Relaxed structures: P2/c MgWO4(110) on Pm-3m BaSnO3(110)

2 cells of MgWO4(110) on 3 of BaSnO3(110), with [1-10] along [1-11]; the film is strained by +2.9% and −2.5% in the plane and +0.5% along its normal. The learned potential PET-MAD placed the film on the substrate, for up to three pairs of terminations. DFT then relaxed up to 6 Å on each side of the interface, with the rest of the substrate held and the rest of the film rigid, and the same atoms of each slab alone.

The interface (21 Ba, 24 Mg, 159 O, 21 Sn and 24 W atoms), relaxed in r2SCAN+rVV10:
249
Lattice="4.1233 5.8312 0 -8.2465 5.8312 0 0 0 56" pbc="T T F"
O -6.184 4.471 6.702
O -2.061 4.47 6.702
O 2.063 4.471 6.702
Ba -4.122 5.684 7.711
Ba 0.001 5.684 7.711
Ba -4.122 11.515 7.711
O 0.001 2.621 7.855
O -4.122 8.452 7.855
O 0.001 8.452 7.855
Sn -2.06 2.974 7.952
Sn 2.063 2.974 7.952
Sn -2.06 8.805 7.952
O -6.185 7.136 9.15
O -2.061 7.136 9.15
O 2.062 7.136 9.15
O -2.065 4.23 9.523
O 2.058 4.23 9.523
O -2.065 10.061 9.523
O -0.001 0.017 10.782
Ba -0.002 2.889 10.832
Sn -6.185 5.826 10.786
O -4.124 5.848 10.782
Sn -2.062 5.826 10.786
O -0.001 5.848 10.782
Sn 2.061 5.826 10.786
Ba -4.126 8.72 10.832
Ba -0.003 8.72 10.832
O -2.062 1.458 12.255
O -6.185 4.373 12.255
O -2.062 4.373 12.255
O 2.062 4.373 12.255
O -6.185 7.289 12.255
O -2.062 7.289 12.255
Ba 0 0 13.712
O -4.123 2.916 13.712
Sn -2.062 2.916 13.712
O 0 2.916 13.712
Sn 2.062 2.916 13.712
Ba -4.123 5.831 13.712
Ba 0 5.831 13.712
O -4.123 8.747 13.712
Sn -2.062 8.747 13.712
O -2.062 1.458 15.17
O -6.185 4.373 15.17
O -2.062 4.373 15.17
O 2.062 4.373 15.17
O -6.185 7.289 15.17
O -2.062 7.289 15.17
O 0 0 16.628
Ba -4.123 2.916 16.628
Ba 0 2.916 16.628
Sn -6.185 5.831 16.628
O -4.123 5.831 16.628
Sn -2.062 5.831 16.628
O 0 5.831 16.628
Sn 2.062 5.831 16.628
Ba -4.123 8.747 16.628
O -2.062 1.458 18.086
O -6.185 4.373 18.086
O -2.062 4.373 18.086
O 2.062 4.373 18.086
O -6.185 7.289 18.086
O -2.062 7.289 18.086
Ba 0 0 19.544
O -4.123 2.916 19.544
Sn -2.062 2.916 19.544
O 0 2.916 19.544
Sn 2.062 2.916 19.544
Ba -4.123 5.831 19.544
Ba 0 5.831 19.544
O -4.123 8.747 19.544
Sn -2.062 8.747 19.544
O -2.062 1.458 21.002
O -6.185 4.373 21.002
O -2.062 4.373 21.002
O 2.062 4.373 21.002
O -6.185 7.289 21.002
O -2.062 7.289 21.002
Ba -4.153 8.744 22.429
Ba 0.007 8.725 22.433
O 0.004 0.017 22.453
Ba 0.014 2.909 22.48
O -4.112 5.836 22.478
Sn -2.058 5.813 22.473
O -0.01 5.849 22.469
Sn 2.067 5.819 22.459
Sn -6.186 5.851 22.452
O 2.035 4.263 23.741
O -2.029 10.177 23.82
O -2.083 4.303 23.904
O -6.195 7.248 23.983
O 2.079 7.199 23.996
O -2.042 7.141 24.09
O -4.111 8.516 25.163
O -0.063 8.639 25.297
Sn -2.11 8.803 25.278
Sn -2.11 2.843 25.377
O 0.057 2.918 25.421
Sn 2.129 3.026 25.38
Ba -4.134 5.692 25.365
Ba -0.002 5.745 25.444
Ba -8.127 5.958 25.422
O 2.317 4.698 26.428
O -2.242 10.158 26.69
O -2.009 4.338 26.759
O -6.029 7.246 26.978
O -1.916 1.789 27.127
O -3.472 7.802 27.951
O 0.29 4.684 28.051
Mg 2.001 5.787 28.064
W -0.996 3.481 28.209
W -4.966 6.996 28.431
Mg -2.991 9.672 28.388
O -4.556 5.296 28.629
O -0.069 2.079 28.843
O -0.921 7.068 28.849
O -4.915 10.135 28.978
O -1.82 4.108 29.651
O -5.661 7.494 29.992
O 2.027 6.275 30.069
O -2.102 9.224 30.068
W -1.38 7.492 30.442
Mg -3.551 4.667 30.494
Mg 0.645 1.75 30.669
W 2.735 4.619 30.672
O -2.984 6.652 30.681
O 1.155 3.782 30.829
O -3.724 2.667 30.863
O -7.741 5.579 30.873
O -0.299 6.283 31.521
O -1.091 2.363 31.659
O -5.139 5.275 31.655
O -4.407 9.25 31.655
Mg -0.57 4.333 31.847
Mg -4.627 7.256 31.86
W 1.485 7.312 31.881
W -2.544 10.198 31.936
O 2.308 5.646 32.416
O -1.849 8.541 32.425
O -2.505 4.659 32.524
O -6.611 7.555 32.545
O 1.003 7.821 33.531
O -3.12 10.736 33.531
O 0.333 3.906 33.655
O -3.791 6.822 33.655
W 1.103 2.259 34.154
W -3.02 5.174 34.154
Mg 3.163 5.2 34.233
Mg -0.96 8.115 34.233
O -0.433 1.358 34.418
O -4.557 4.274 34.418
O -1.208 6.13 34.46
O -5.331 9.046 34.46
O -1.92 3.963 35.217
O -6.044 6.878 35.217
O 1.428 5.816 35.259
O -2.696 8.732 35.259
Mg -2.169 1.976 35.444
Mg -6.292 4.892 35.444
W -0.11 4.918 35.525
W -4.233 7.834 35.525
O 0.662 3.27 36.021
O -3.461 6.186 36.021
O -0.008 8.102 36.148
O -4.131 11.018 36.148
O -0.647 5.449 37.142
O -4.77 8.365 37.142
O -1.318 1.535 37.266
O -5.441 4.451 37.266
Mg 1.513 2.828 37.844
Mg -2.611 5.744 37.844
W 3.576 5.718 37.765
W -0.547 8.634 37.765
O 2.04 4.817 38.029
O -2.083 7.733 38.029
O -2.858 3.759 38.071
O -6.981 6.674 38.071
O 0.553 7.423 38.828
O -3.571 10.338 38.828
O -0.223 3.445 38.87
O -4.346 6.36 38.87
W -1.76 2.546 39.136
Mg 0.304 5.436 39.055
W -5.883 5.462 39.136
Mg -3.819 8.351 39.055
O -0.988 0.898 39.632
O -5.111 3.814 39.632
O -1.658 5.731 39.759
O -5.781 8.647 39.759
O -2.297 3.078 40.753
O -6.42 5.993 40.753
O 1.155 4.995 40.877
O -2.968 7.91 40.877
W 1.926 3.347 41.375
W -2.197 6.262 41.375
Mg -0.137 0.457 41.455
Mg -4.261 3.372 41.455
O 0.39 2.446 41.64
O -3.734 5.362 41.64
O -0.385 7.218 41.682
O -4.508 10.134 41.682
O -1.098 5.051 42.438
O -5.221 7.967 42.438
O 2.251 6.905 42.481
O -1.873 9.82 42.481
Mg -1.346 3.064 42.666
Mg -5.469 5.98 42.666
W 0.713 6.006 42.747
W -3.41 8.922 42.747
O 1.485 4.358 43.243
O -2.638 7.274 43.243
O -3.308 3.36 43.37
O -7.431 6.275 43.37
O 0.164 6.555 44.35
O -3.959 9.471 44.35
O -0.466 2.629 44.505
O -4.59 5.544 44.505
W 0.302 0.988 44.986
W -3.821 3.904 44.986
Mg 2.332 3.944 45.083
Mg -1.792 6.86 45.083
O 2.863 5.97 45.246
O -1.26 8.885 45.246
O -2.019 4.864 45.335
O -6.142 7.78 45.335
O -2.738 2.688 46.049
O -6.861 5.604 46.049
O 0.604 4.526 46.084
O -3.519 7.441 46.084
Mg 1.06 6.545 46.228
Mg -3.063 9.461 46.228
W -0.923 3.626 46.388
W -5.046 6.542 46.388
O -0.115 1.993 46.924
O -4.238 4.909 46.924
O -0.821 6.957 46.957
O -4.944 9.873 46.957
O -1.411 4.086 48.013
O -5.535 7.002 48.013
O 1.603 6.056 48.075
O -2.52 8.972 48.075
W 2.745 4.793 48.486
W -1.378 7.708 48.486
Mg 0.919 1.672 48.645
Mg -3.204 4.587 48.645
O -0.042 8.664 49.234
O -4.166 11.579 49.234
O 1.826 3.478 49.304
O -2.297 6.394 49.304

The strained slab of P2/c MgWO4(110) alone (24 Mg, 96 O and 24 W atoms), relaxed in r2SCAN+rVV10:
144
Lattice="4.1233 5.8312 0 -8.2465 5.8312 0 0 0 35.84" pbc="T T F"
O -0.017 4.772 7.044
O -4.141 7.688 7.044
O -2.271 2.521 7.124
O -6.394 5.436 7.124
Mg 0.908 6.584 7.714
Mg -3.216 9.499 7.714
W -0.93 3.464 7.88
W -5.053 6.38 7.88
O 0.208 2.199 8.3
O -3.915 5.115 8.3
O -0.882 7.086 8.369
O -5.005 10.001 8.369
O -1.481 4.217 9.41
O -5.604 7.132 9.41
O 1.942 6.268 9.458
O -2.182 9.183 9.458
W 2.746 4.626 9.995
W -1.377 7.542 9.995
Mg 0.764 1.711 10.141
Mg -3.36 4.627 10.141
O -3.679 2.657 10.323
O 1.217 3.73 10.284
O -7.802 5.572 10.323
O -2.906 6.646 10.284
O -0.288 6.308 11.048
O -4.412 9.223 11.048
O -1.034 2.285 11.129
O -5.157 5.201 11.129
Mg -0.506 4.312 11.291
Mg -4.629 7.227 11.291
W 1.523 7.272 11.381
W -2.6 10.188 11.381
O 2.286 5.624 11.864
O -1.837 8.54 11.864
O -2.461 4.615 12.023
O -6.585 7.531 12.023
O 1.01 7.811 13.002
O -3.113 10.727 13.002
O 0.34 3.897 13.126
O -3.784 6.813 13.126
W 1.11 2.249 13.624
W -3.013 5.165 13.624
Mg 3.17 5.19 13.704
Mg -0.953 8.106 13.704
O -0.426 1.348 13.889
O -4.55 4.264 13.889
O -1.201 6.121 13.931
O -5.324 9.036 13.931
O -1.913 3.953 14.687
O 1.435 5.807 14.73
O -6.037 6.869 14.687
O -2.689 8.723 14.73
Mg -2.162 1.967 14.915
Mg -6.285 4.882 14.915
W -0.103 4.909 14.996
W -4.226 7.824 14.996
O 0.669 3.26 15.492
O -3.454 6.176 15.492
O -0.001 8.093 15.619
O -4.124 11.009 15.619
O -0.64 5.439 16.613
O -4.763 8.355 16.613
O -1.31 1.526 16.737
O -5.434 4.441 16.737
W 3.583 5.709 17.235
W -0.54 8.624 17.235
Mg 1.52 2.819 17.315
Mg -2.603 5.734 17.315
O -2.851 3.749 17.542
O 2.047 4.808 17.5
O -6.974 6.665 17.542
O -2.076 7.724 17.5
O -0.215 3.436 18.341
O -4.339 6.351 18.341
O 0.56 7.413 18.298
O -3.564 10.329 18.298
Mg 0.311 5.426 18.526
Mg -3.812 8.342 18.526
W -1.753 2.537 18.607
W -5.876 5.453 18.607
O -0.981 0.889 19.103
O -5.104 3.804 19.103
O -1.651 5.721 19.229
O -5.774 8.637 19.229
O -2.29 3.068 20.224
O -6.413 5.984 20.224
O 1.162 4.985 20.348
O -2.961 7.901 20.348
W 1.933 3.337 20.846
W -2.19 6.253 20.846
Mg -0.13 0.447 20.926
Mg -4.254 3.363 20.926
O 0.397 2.437 21.11
O -3.727 5.352 21.11
O -0.378 7.209 21.153
O -4.501 10.124 21.153
O -1.09 5.042 21.909
O -5.214 7.957 21.909
O 2.258 6.895 21.951
O -1.866 9.811 21.951
Mg -1.339 3.055 22.137
Mg -5.462 5.97 22.137
W 0.72 5.997 22.218
W -3.403 8.912 22.218
O 1.492 4.348 22.714
O -2.631 7.264 22.714
O -3.301 3.35 22.84
O -7.424 6.266 22.84
O 0.171 6.545 23.821
O -3.952 9.461 23.821
O -0.459 2.619 23.976
O -4.582 5.535 23.976
W 0.309 0.979 24.457
W -3.814 3.894 24.457
Mg 2.339 3.935 24.554
Mg -1.785 6.85 24.554
O 2.87 5.96 24.716
O -1.253 8.876 24.716
O -2.012 4.854 24.806
O -6.135 7.77 24.806
O -2.731 2.679 25.52
O -6.854 5.594 25.52
O 0.611 4.516 25.555
O -3.512 7.432 25.555
Mg 1.067 6.536 25.699
Mg -3.056 9.451 25.699
W -0.915 3.617 25.859
W -5.039 6.532 25.859
O -0.107 1.984 26.395
O -4.231 4.899 26.395
O -0.814 6.947 26.428
O -4.937 9.863 26.428
O -1.404 4.077 27.483
O 1.61 6.046 27.546
O -5.528 6.992 27.483
O -2.513 8.962 27.546
W 2.752 4.783 27.957
W -1.371 7.699 27.957
Mg 0.927 1.662 28.116
Mg -3.197 4.578 28.116
O -0.035 8.654 28.705
O -4.159 11.57 28.705
O 1.833 3.469 28.775
O -2.29 6.385 28.775

The interface (21 Ba, 24 Mg, 159 O, 21 Sn and 24 W atoms), relaxed in r2SCAN+rVV10:
249
Lattice="4.1233 5.8312 0 -8.2465 5.8312 0 0 0 57.6" pbc="T T F"
O -6.184 4.471 7.193
O -2.061 4.47 7.193
O 2.063 4.471 7.193
Ba -4.122 5.684 8.201
Ba 0.001 5.684 8.201
Ba -4.122 11.515 8.201
O 0.001 2.621 8.345
O -4.122 8.452 8.345
O 0.001 8.452 8.345
Sn -2.06 2.974 8.442
Sn 2.063 2.974 8.442
Sn -2.06 8.805 8.442
O -6.185 7.136 9.64
O -2.061 7.136 9.64
O 2.062 7.136 9.64
O -2.065 4.23 10.013
O 2.058 4.23 10.013
O -2.065 10.061 10.013
O -0.001 0.017 11.272
Ba -0.002 2.889 11.323
Sn -6.185 5.826 11.276
O -4.124 5.848 11.272
Sn -2.062 5.826 11.276
O -0.001 5.848 11.272
Sn 2.061 5.826 11.276
Ba -4.126 8.72 11.323
Ba -0.003 8.72 11.323
O -2.062 1.458 12.745
O -6.185 4.373 12.745
O -2.062 4.373 12.745
O 2.062 4.373 12.745
O -6.185 7.289 12.745
O -2.062 7.289 12.745
Ba 0 0 14.203
O -4.123 2.916 14.203
Sn -2.062 2.916 14.203
O 0 2.916 14.203
Sn 2.062 2.916 14.203
Ba -4.123 5.831 14.203
Ba 0 5.831 14.203
O -4.123 8.747 14.203
Sn -2.062 8.747 14.203
O -2.062 1.458 15.661
O -6.185 4.373 15.661
O -2.062 4.373 15.661
O 2.062 4.373 15.661
O -6.185 7.289 15.661
O -2.062 7.289 15.661
O 0 0 17.118
Ba -4.123 2.916 17.118
Ba 0 2.916 17.118
Sn -6.185 5.831 17.118
O -4.123 5.831 17.118
Sn -2.062 5.831 17.118
O 0 5.831 17.118
Sn 2.062 5.831 17.118
Ba -4.123 8.747 17.118
O -2.062 1.458 18.576
O -6.185 4.373 18.576
O -2.062 4.373 18.576
O 2.062 4.373 18.576
O -6.185 7.289 18.576
O -2.062 7.289 18.576
Ba 0 0 20.034
O -4.123 2.916 20.034
Sn -2.062 2.916 20.034
O 0 2.916 20.034
Sn 2.062 2.916 20.034
Ba -4.123 5.831 20.034
Ba 0 5.831 20.034
O -4.123 8.747 20.034
Sn -2.062 8.747 20.034
O -2.062 1.458 21.492
O -6.185 4.373 21.492
O -2.062 4.373 21.492
O 2.062 4.373 21.492
O -6.185 7.289 21.492
O -2.062 7.289 21.492
Ba -0.012 2.922 22.899
O -4.133 5.813 22.931
Sn -2.055 5.824 22.928
Sn 2.055 5.849 22.943
O 0.005 5.855 22.929
Ba -4.102 8.727 22.943
O 0.016 0.023 23.007
Sn -6.171 5.815 22.987
Ba -0.011 8.736 22.961
O -2.077 4.26 24.206
O 2.047 4.361 24.309
O -2.091 7.239 24.412
O 2.032 7.205 24.513
O -2.084 10.182 24.494
O -6.045 7.16 24.57
O 0.056 2.606 25.651
Sn 2.04 2.98 25.742
Sn -2.004 2.964 25.8
O -0.01 8.701 25.843
O -4.163 8.833 25.811
Ba -3.93 5.722 25.916
Sn -2.08 8.672 25.897
Ba -4.157 11.593 25.908
Ba -0.016 5.904 25.981
O -1.782 4.503 26.919
O 1.876 4.273 27.223
O -2.338 7.324 27.316
O -1.916 1.528 27.516
O -6.029 4.511 27.504
O 0.644 1.615 28.633
O -3.503 4.427 28.736
Mg 1.069 3.773 28.862
W -1.159 1.529 29.13
W -5.254 4.445 29.13
Mg -2.962 7.206 29.133
O -4.946 6.502 29.363
O -0.828 3.551 29.472
O 2.809 5.629 29.51
O -1.392 8.553 29.559
O -2.67 2.191 30.175
O -6.791 5.139 30.185
O -1.85 5.942 30.231
O -5.944 8.823 30.22
W -2.318 4.213 30.53
W -6.425 7.089 30.547
Mg -4.433 10.113 30.647
Mg -0.285 7.182 30.652
O 0.058 1.5 31.071
O -4.09 4.429 31.104
O 0.667 5.431 31.225
O -3.45 8.313 31.187
O -1.625 3.907 32.145
O -5.713 6.812 32.148
O 3.142 4.944 32.369
O -0.988 7.858 32.367
W 1.314 5.093 32.827
W -2.809 8.012 32.822
Mg -0.684 2.172 32.886
Mg -4.8 5.07 32.903
O 1.024 3.332 33.072
O -3.099 6.26 33.086
O 1.621 7.142 33.13
O -2.506 10.051 33.119
O 0.458 0.753 33.942
O -3.665 3.669 33.942
O -0.174 5.725 33.9
O -4.297 8.641 33.9
Mg -1.964 4.829 34.128
Mg -6.087 7.744 34.128
W 0.123 7.751 34.209
W -4 10.666 34.209
O 2.435 5.014 34.704
O -1.688 7.929 34.704
O -1.032 3.078 34.831
O -5.155 5.993 34.831
O 0.803 7.421 35.825
O -3.32 10.337 35.825
O 1.459 2.569 35.949
O -2.664 5.484 35.949
W -0.351 2.746 36.448
W -4.474 5.662 36.448
Mg 1.735 5.668 36.528
Mg -2.388 8.584 36.528
O -0.688 0.997 36.712
O -4.811 3.913 36.712
O -0.054 4.773 36.754
O -4.177 7.689 36.754
O -1.86 3.379 37.511
O -5.983 6.295 37.511
O 2.895 4.238 37.553
O -1.228 7.153 37.553
Mg 0.473 8.314 37.739
Mg -3.65 11.229 37.739
W -1.563 5.404 37.819
W -5.686 8.32 37.819
O 0.749 2.667 38.315
O -3.374 5.583 38.315
O 1.406 6.562 38.442
O -2.718 9.478 38.442
O -0.883 5.075 39.436
O -5.006 7.991 39.436
O -0.226 0.223 39.56
O -4.35 3.138 39.56
Mg 0.049 3.322 40.139
Mg -4.074 6.237 40.139
W 2.087 6.231 40.059
W -2.037 9.146 40.059
O 1.749 4.482 40.323
O -2.374 7.398 40.323
O -1.74 2.427 40.365
O -5.863 5.343 40.365
O 0.578 6.864 41.121
O -3.545 9.779 41.121
O 1.209 1.891 41.164
O -2.914 4.807 41.164
Mg -1.212 5.967 41.35
Mg -5.336 8.883 41.35
W -3.248 3.058 41.43
W -7.372 5.973 41.43
O 3.187 6.152 41.926
O -0.937 9.068 41.926
O -0.28 4.216 42.053
O -4.403 7.132 42.053
O -2.569 2.729 43.047
O -6.692 5.644 43.047
O 2.211 3.707 43.171
O -1.912 6.623 43.171
W 0.401 3.884 43.669
W -3.723 6.8 43.669
Mg 2.487 6.807 43.749
Mg -1.636 9.722 43.749
O 0.063 2.136 43.934
O -4.06 5.051 43.934
O 0.698 5.912 43.976
O -3.425 8.827 43.976
O -1.097 4.505 44.731
O -5.221 7.421 44.731
O 3.617 5.376 44.786
O -0.506 8.291 44.786
Mg -2.917 3.636 45.001
W -0.797 6.538 45.017
Mg -7.04 6.551 45.001
W -4.921 9.454 45.017
O 1.51 3.783 45.51
O -2.613 6.698 45.51
O -2.006 1.922 45.731
O -6.13 4.838 45.731
O 0.446 1.439 46.746
O -3.677 4.355 46.746
O -0.146 6.204 46.651
O -4.269 9.12 46.651
Mg 0.826 4.351 47.289
Mg -3.297 7.267 47.289
W -1.277 1.663 47.356
W -5.4 4.579 47.356
O -0.97 3.613 47.727
O 2.328 5.738 47.656
O -5.093 6.529 47.727
O -1.795 8.653 47.656
Mg -0.517 7.309 48.295
Mg -4.64 10.225 48.295
O -2.836 2.254 48.461
O 2.015 3.146 48.495
O -6.959 5.17 48.461
O -2.108 6.062 48.495
W -2.503 4.268 48.888
W -6.626 7.183 48.888
O -0.173 1.45 49.17
O -4.296 4.365 49.17
O -1.817 4.108 50.428
O -5.94 7.024 50.428

The strained slab of P2/c MgWO4(110) alone (24 Mg, 96 O and 24 W atoms), relaxed in r2SCAN+rVV10:
144
Lattice="4.1233 5.8312 0 -8.2465 5.8312 0 0 0 36" pbc="T T F"
O -1.751 1.709 6.513
O -5.875 4.625 6.513
O 0.727 1.44 7.762
O -3.396 4.356 7.762
W -1.069 1.541 8.053
W -5.192 4.457 8.053
O 2.652 5.582 8.44
O -1.471 8.497 8.44
O -0.741 3.551 8.482
O -4.864 6.467 8.482
Mg 1.066 4.328 8.623
Mg -3.057 7.244 8.623
O -2.615 2.192 9.212
O -6.738 5.107 9.212
O -1.79 5.897 9.281
O -5.913 8.813 9.281
W -2.31 4.139 9.574
W -6.434 7.054 9.574
Mg -0.286 7.28 9.65
Mg -4.409 10.196 9.65
O 0.089 1.446 10.186
O -4.034 4.362 10.186
O 0.686 5.43 10.283
O -3.438 8.346 10.283
O -1.581 3.884 11.202
O -5.704 6.799 11.202
O 3.15 4.937 11.425
O -0.974 7.853 11.425
Mg -0.674 2.169 11.928
Mg -4.797 5.084 11.928
W 1.334 5.098 11.919
W -2.789 8.014 11.919
O 1.04 3.346 12.152
O -3.083 6.261 12.152
O 1.635 7.134 12.204
O -2.488 10.05 12.204
O 0.469 0.752 13.004
O -3.654 3.667 13.004
O -0.162 5.724 12.961
O -4.286 8.64 12.961
Mg -1.953 4.827 13.189
Mg -6.076 7.743 13.189
W 0.134 7.749 13.27
W -3.989 10.665 13.27
O 2.446 5.012 13.766
O -1.677 7.928 13.766
O -1.021 3.076 13.893
O -5.144 5.992 13.893
O 0.814 7.42 14.887
O -3.309 10.336 14.887
O 1.471 2.567 15.011
O -2.653 5.483 15.011
W -0.34 2.745 15.509
W -4.463 5.66 15.509
Mg 1.746 5.667 15.589
Mg -2.377 8.583 15.589
O -0.677 0.996 15.774
O -4.8 3.912 15.774
O -0.043 4.772 15.816
O -4.166 7.688 15.816
O -1.848 3.378 16.572
O 2.906 4.237 16.614
O -5.972 6.293 16.572
O -1.217 7.152 16.614
Mg 0.484 8.312 16.8
Mg -3.639 11.228 16.8
W -1.551 5.403 16.881
W -5.675 8.319 16.881
O 0.76 2.666 17.377
O -3.363 5.582 17.377
O 1.417 6.561 17.503
O -2.706 9.477 17.503
O -0.872 5.074 18.498
O -4.995 7.989 18.498
O -0.215 0.221 18.621
O -4.338 3.137 18.621
W 2.098 6.229 19.12
W -2.026 9.145 19.12
Mg 0.061 3.321 19.2
Mg -4.063 6.236 19.2
O -1.728 2.426 19.427
O 1.76 4.481 19.384
O -5.852 5.341 19.427
O -2.363 7.396 19.384
O 1.221 1.89 20.225
O -2.903 4.806 20.225
O 0.589 6.862 20.183
O -3.534 9.778 20.183
Mg -1.201 5.966 20.411
Mg -5.325 8.882 20.411
W -3.237 3.057 20.492
W -7.36 5.972 20.492
O 3.198 6.151 20.988
O -0.925 9.067 20.988
O -0.269 4.215 21.114
O -4.392 7.13 21.114
O -2.558 2.728 22.109
O -6.681 5.643 22.109
O 2.222 3.706 22.232
O -1.901 6.622 22.232
W 0.412 3.883 22.731
W -3.711 6.799 22.731
Mg 2.498 6.805 22.811
Mg -1.625 9.721 22.811
O 0.075 2.134 22.995
O -4.049 5.05 22.995
O 0.709 5.911 23.038
O -3.414 8.826 23.038
O -1.086 4.504 23.792
O 3.628 5.374 23.847
O -5.209 7.42 23.792
O -0.495 8.29 23.847
Mg -2.905 3.634 24.062
Mg -7.029 6.55 24.062
W -0.786 6.537 24.078
W -4.91 9.452 24.078
O 1.522 3.781 24.572
O -2.602 6.697 24.572
O -1.995 1.921 24.792
O -6.119 4.836 24.792
O -0.135 6.203 25.713
O -4.258 9.118 25.713
O 0.457 1.438 25.807
O -3.666 4.354 25.807
W -1.266 1.662 26.418
Mg 0.837 4.35 26.35
W -5.389 4.577 26.418
Mg -3.286 7.266 26.35
O 2.34 5.736 26.718
O -1.784 8.652 26.718
O -0.959 3.612 26.788
O -5.082 6.527 26.788
Mg -0.506 7.308 27.356
Mg -4.629 10.223 27.356
O -2.825 2.253 27.522
O -6.948 5.169 27.522
O 2.026 3.145 27.557
O -2.097 6.061 27.557
W -2.492 4.266 27.95
W -6.615 7.182 27.95
O -0.162 1.449 28.231
O -4.285 4.364 28.231
O -1.805 4.107 29.489
O -5.929 7.023 29.489
